Relaxed crystal structures

Cd5TeSe4 (P3m1), relaxed in r2SCANh:
{"group": "P3m1", "cell": {"a": 4.394, "c": 35.808}, "sites": [["Cd", "1a", 0, 0, 0], ["Cd", "1a", 0, 0, 0.195], ["Cd", "1a", 0, 0, 0.3898], ["Cd", "1a", 0, 0, 0.5847], ["Cd", "1a", 0, 0, 0.7923], ["Cd", "1b", "1/3", "2/3", 0.0976], ["Cd", "1b", "1/3", "2/3", 0.2924], ["Cd", "1b", "1/3", "2/3", 0.4873], ["Cd", "1b", "1/3", "2/3", 0.6819], ["Cd", "1b", "1/3", "2/3", 0.8896], ["Te", "1a", 0, 0, 0.7132], ["Te", "1a", 0, 0, 0.9209], ["Se", "1a", 0, 0, 0.1208], ["Se", "1a", 0, 0, 0.3156], ["Se", "1a", 0, 0, 0.5105], ["Se", "1b", "1/3", "2/3", 0.0234], ["Se", "1b", "1/3", "2/3", 0.2182], ["Se", "1b", "1/3", "2/3", 0.413], ["Se", "1b", "1/3", "2/3", 0.6079], ["Se", "1b", "1/3", "2/3", 0.8157]]}
